Relaxed point defects in ScTi5N4 (C2/m)

Each is one defect in a periodic cell, named by the atoms that it adds and removes. Nearby atoms may have rearranged, and its site needn't be the most stable one. Unless it was free, the lattice is the bulk crystal's, which may come from another functional.

Cu in place of one Sc atom (CuN32Sc7Ti40), relaxed in r2SCAN:
80
Lattice="-3.3299 6.1316 7.5478 -3.3299 -6.1316 7.5478 3.5567 0 15.0888" pbc="T T T"
Cu -0.002 0.003 0.009
Ti -1.681 0.002 3.82
N -0.288 -1.53 4.381
N -0.288 1.533 4.381
Ti 0.984 0.002 4.935
Ti -0.923 -1.531 6.359
Ti -0.923 1.535 6.359
N 0.341 0.002 6.903
Sc -3.327 -3.087 7.549
Sc -3.327 0.002 7.549
Sc -3.327 3.091 7.549
N -1.884 -1.536 8.192
N -1.884 1.54 8.192
Ti -0.613 -3.05 8.748
Ti -0.616 0.002 8.747
Ti -0.612 3.054 8.748
Ti -2.559 -4.602 10.13
Ti -2.559 4.605 10.129
Ti -2.53 -1.532 10.15
Ti -2.53 1.536 10.15
N -1.27 -3.072 10.715
N -1.261 0.002 10.728
N -1.27 3.075 10.715
Ti -4.992 -3.064 11.323
Ti 0.124 -1.529 11.324
Ti -4.971 0.002 11.277
Ti 0.123 1.533 11.324
Ti -4.991 3.068 11.322
N -3.612 -1.528 11.919
N 1.519 0.002 11.941
N -3.612 1.532 11.919
Ti -2.348 -3.064 12.487
Ti -2.348 0.002 12.493
Ti -2.348 3.067 12.487
Ti -4.285 -1.524 13.9
Ti 0.892 0.002 13.912
Ti -4.284 1.528 13.9
N -3.002 -3.054 14.45
N 2.098 -1.541 14.434
N 2.098 1.544 14.434
N -3.001 3.057 14.449
N -3.021 0.002 14.451
Sc -1.549 -4.595 15.095
Sc -1.549 -1.526 15.094
Sc -1.549 1.529 15.094
Sc -1.549 4.599 15.095
N -0.096 -3.054 15.737
N -0.077 0.002 15.736
N -0.096 3.057 15.737
N -5.194 -1.54 15.752
N -5.194 1.544 15.752
Ti 1.188 -1.524 16.285
Ti -3.99 0.001 16.274
Ti 1.188 1.528 16.285
Ti -0.748 -3.064 17.7
Ti -0.749 0.002 17.693
Ti -0.748 3.067 17.7
N -4.615 0.002 18.245
N 0.515 -1.528 18.267
N 0.515 1.531 18.267
Ti -3.219 -1.529 18.861
Ti -3.219 1.533 18.861
N -1.826 -3.071 19.472
N -1.836 0.002 19.459
N -1.827 3.075 19.471
Ti -0.566 -1.532 20.036
Ti -0.567 1.536 20.036
Ti -0.538 -4.602 20.057
Ti -0.537 4.605 20.058
Ti -2.485 -3.05 21.438
Ti -2.482 0.002 21.439
Ti -2.486 3.053 21.438
N -1.213 -1.535 21.994
N -1.214 1.539 21.994
N -3.439 0.002 23.284
Ti -2.174 -1.532 23.827
Ti -2.174 1.535 23.827
Ti -4.08 0.002 25.252
N -2.808 -1.53 25.805
N -2.808 1.533 25.806

Cu in place of one Ti atom (CuN32Sc8Ti39), relaxed in r2SCAN:
80
Lattice="-3.3299 6.1316 7.5478 -3.3299 -6.1316 7.5478 3.5567 0 15.0888" pbc="T T T"
Ti -1.615 0.001 3.774
N -0.35 -1.611 4.351
N -0.35 1.614 4.351
Ti -0.908 -1.485 6.321
Ti -0.908 1.489 6.321
N 0.309 0.002 6.924
Sc -3.334 0.002 7.555
N -1.898 -4.599 8.202
N -1.888 -1.531 8.182
N -1.888 1.535 8.182
Ti -0.645 -3.068 8.736
Ti -0.645 3.071 8.736
Ti -0.643 0.002 8.767
Ti -2.538 -4.65 10.204
Ti -2.541 -1.544 10.156
Ti -2.541 1.548 10.156
Ti -2.538 4.653 10.204
N -1.273 -3.085 10.725
N -1.277 0.002 10.727
N -1.273 3.089 10.725
Ti 0.119 -1.537 11.293
Ti 0.119 1.541 11.293
N -3.62 -1.526 11.923
N 1.48 0.002 11.921
N -3.62 1.529 11.923
Ti -2.376 -3.099 12.475
Ti -2.353 0.002 12.484
Ti -2.376 3.103 12.476
Ti -4.262 -1.54 13.895
Ti 0.84 0.002 13.889
Ti -4.262 1.544 13.896
N -3.004 -3.087 14.438
N 2.104 -1.531 14.446
N -2.997 0.002 14.437
N 2.104 1.535 14.446
N -3.004 3.091 14.438
Sc -1.566 -4.607 15.119
Sc -1.566 -1.537 15.104
Sc 3.55 0.002 15.099
Sc -1.566 1.54 15.104
Sc -1.567 4.611 15.119
N -0.117 -3.068 15.73
N -5.228 -1.529 15.749
N -0.114 0.002 15.733
N -0.117 3.072 15.73
Ti 1.143 -1.534 16.283
Ti -3.951 0.002 16.256
Ti 1.143 1.538 16.283
Ti -0.767 -3.064 17.693
Ti -0.749 0.002 17.69
Ti -0.767 3.068 17.693
N -4.562 0.001 18.239
N 0.52 -1.536 18.263
N 0.519 1.54 18.263
Ti -3.191 -1.521 18.826
Ti -3.19 1.525 18.825
N -1.84 -3.063 19.467
N -1.814 0.002 19.464
N -1.84 3.066 19.467
Ti -0.572 -4.598 20.035
Ti -0.561 -1.536 20.028
Ti -0.561 1.539 20.028
Ti -0.572 4.602 20.035
Cu -4.943 0.003 20.318
Ti -2.486 -3.064 21.437
Ti -2.474 0.002 21.445
Ti -2.486 3.067 21.437
N -1.223 -1.536 21.991
N -1.222 1.539 21.991
Sc 0.219 -3.066 22.645
Sc 0.22 3.07 22.645
N -3.439 0.002 23.288
Ti -2.183 -1.532 23.828
Ti -2.182 1.535 23.829
Ti -4.097 0.002 25.252
N -2.831 -1.521 25.804
N -2.831 1.524 25.804
Ti -1.47 -3.027 26.386
Ti -1.443 0.002 26.406
Ti -1.47 3.03 26.387

Cu in place of one N atom (CuN31Sc8Ti40), relaxed in r2SCAN:
80
Lattice="-3.3299 6.1316 7.5478 -3.3299 -6.1316 7.5478 3.5567 0 15.0888" pbc="T T T"
Ti -1.639 0 3.779
N -0.271 -1.533 4.384
N -0.271 1.533 4.384
Ti 1.035 0 4.94
Ti -0.923 -1.53 6.345
Ti -0.923 1.53 6.345
N 0.335 0 6.903
Sc -3.329 -3.075 7.557
Sc -3.329 3.075 7.557
N -1.894 -1.524 8.184
N -1.894 1.524 8.184
Ti -0.637 -3.048 8.728
Ti -0.634 0 8.735
Ti -0.637 3.048 8.728
Ti -2.564 -4.596 10.146
Ti -2.591 -1.512 10.132
Ti -2.591 1.512 10.132
Ti -2.564 4.596 10.146
N -1.334 -2.978 10.69
N -1.295 0 10.709
N -1.334 2.978 10.69
Ti -4.992 -3.048 11.318
Ti 0.104 -1.482 11.316
Ti 0.104 1.482 11.316
Ti -4.992 3.048 11.318
Ti -5.007 0 11.356
N -3.628 -1.515 11.928
N 1.495 0 11.921
N -3.628 1.515 11.928
Ti -2.364 -3.045 12.496
Ti -2.349 0 12.495
Ti -2.364 3.045 12.496
Ti -4.251 -1.523 13.913
Ti 0.869 0 13.89
Ti -4.251 1.523 13.913
N 2.131 -1.519 14.442
N 2.131 1.519 14.442
N -2.994 -3.066 14.454
N -2.984 0 14.466
N -2.994 3.066 14.454
Sc -1.56 -4.593 15.117
Sc -1.536 -1.537 15.071
Sc -6.635 0 15.093
Sc -1.536 1.537 15.071
Sc -1.56 4.593 15.117
N -0.102 -3.066 15.735
N -5.2 -1.526 15.745
N -0.065 0 15.682
N -5.2 1.526 15.745
N -0.102 3.066 15.735
Ti 1.188 -1.557 16.275
Ti -3.919 0 16.347
Ti 1.188 1.557 16.275
Ti -0.582 0 17.604
Ti -0.771 -3.057 17.697
Ti -0.771 3.057 17.697
N 0.551 -1.552 18.264
N -4.62 0 18.263
N 0.551 1.552 18.264
Ti -3.336 -1.81 18.838
Ti -3.336 1.81 18.838
Cu -2.075 0 19.31
N -1.846 -3.123 19.464
N -1.846 3.123 19.464
Ti -0.55 -4.598 20.037
Ti -0.55 4.598 20.037
Ti -0.44 -1.667 20.08
Ti -0.44 1.667 20.08
Ti -2.474 -3.059 21.435
Ti -2.474 3.059 21.435
Ti -2.472 0 21.59
N -1.207 -1.542 21.997
N -1.207 1.542 21.997
Sc 0.231 0 22.614
N -3.448 0 23.332
Ti -2.165 -1.545 23.858
Ti -2.165 1.545 23.858
Ti -4.095 0 25.253
N -2.817 -1.523 25.812
N -2.817 1.523 25.812
